Relaxed point defects in Ag2HfO3 (P6322)

Each is one defect in a periodic cell, named by the atoms that it adds and removes. Nearby atoms may have rearranged, and its site needn't be the most stable one. Unless it was free, the lattice is the bulk crystal's, which may come from another functional.

One O vacancy (Ag32Hf16O47), relaxed in r2SCAN:
95
Lattice="-11.4124 0 0 5.7062 -9.8834 0 0 0 12.7391" pbc="T T T"
Ag 4.813 -8.396 0.03
Ag -3.703 -6.552 0.029
Ag 2.038 -6.489 0.042
Ag 1.733 -9.815 0.056
Ag -0.974 -8.395 0.062
Ag -9.481 -3.338 0.063
Ag -6.629 -1.593 0.078
Ag -3.942 -9.663 0.299
O 1.693 -9.543 2.12
O 4.534 -8.626 2.093
O -3.364 -6.614 2.095
O 2.316 -6.616 2.1
Ag 0.011 -6.542 2.139
O -6.851 -4.62 2.079
O -1.16 -4.573 2.064
O -4.036 -3.661 2.07
O 1.732 -3.61 2.128
Ag -2.874 -1.675 2.082
O -0.592 -1.687 2.095
O -1.089 -8.551 2.152
Ag -5.7 -6.616 2.191
O -6.32 -1.655 2.152
Ag -8.771 -1.272 2.273
Hf -2.745 -8.179 3.333
Hf 2.839 -8.235 3.322
Hf -8.554 -4.941 3.283
Hf -2.866 -4.92 3.27
Hf -5.735 -3.302 3.292
Hf 0.018 -3.334 3.291
Hf -0.101 -0.069 3.294
Hf -5.689 -0.041 3.337
O -4.548 -8.61 4.164
O -4.613 -4.707 4.326
O 1.093 -4.729 4.345
O -1.717 -9.584 4.415
O 3.972 -9.63 4.39
O 1.149 -8.56 4.416
O -2.218 -6.58 4.392
O 3.5 -6.603 4.363
O -7.459 -3.584 4.363
O -1.744 -3.594 4.351
O -5.04 -1.689 4.375
O 0.631 -1.672 4.351
Ag -4.801 -8.323 6.299
Ag -7.616 -6.518 6.407
Ag -1.9 -6.526 6.439
Ag -4.663 -5.081 6.351
Ag 1.042 -5.11 6.374
Ag -7.786 -3.308 6.387
Ag -2.06 -3.327 6.373
Ag -10.372 -1.508 6.37
Ag -4.668 -1.519 6.396
Ag -1.852 -0.032 6.441
Ag 0.939 -8.296 6.459
Ag -7.545 -0.019 6.458
O -5.155 -8.233 8.382
O -7.432 -6.237 8.44
O -4.546 -5.275 8.422
O -2.296 -3.284 8.446
O -10.234 -1.312 8.443
O 0.619 -8.232 8.498
O -1.71 -6.275 8.47
O 1.152 -5.272 8.455
O -8.023 -3.253 8.462
Ag -5.728 -3.298 8.498
Ag 0.009 -3.284 8.477
O -4.548 -1.324 8.472
O -7.441 -0.323 8.494
O -1.741 -0.334 8.469
Hf -5.705 -9.878 9.532
Hf -5.723 -6.592 9.516
Hf -0.009 -6.585 9.58
Hf -8.534 -4.914 9.629
Hf -2.833 -4.942 9.617
Hf -5.726 -0.005 9.566
Hf -2.826 -1.651 9.664
Hf -8.557 -1.618 9.714
Ag -2.872 -8.277 10.519
Ag 2.863 -8.233 10.466
O -6.257 -8.225 10.716
O -4.002 -6.276 10.713
O 1.718 -6.251 10.744
O -6.815 -5.263 10.711
O -1.124 -5.247 10.725
O -3.466 -3.308 10.718
O -1.104 -1.324 10.722
O -0.567 -8.23 10.756
O -9.143 -3.291 10.758
O -6.828 -1.305 10.774
O -9.742 -0.305 10.771
O -3.997 -0.322 10.757
Ag -6.736 -4.856 12.737
Ag -1.05 -4.805 12.731
Ag -3.894 -3.458 12.728
Ag -0.726 -1.604 12.734
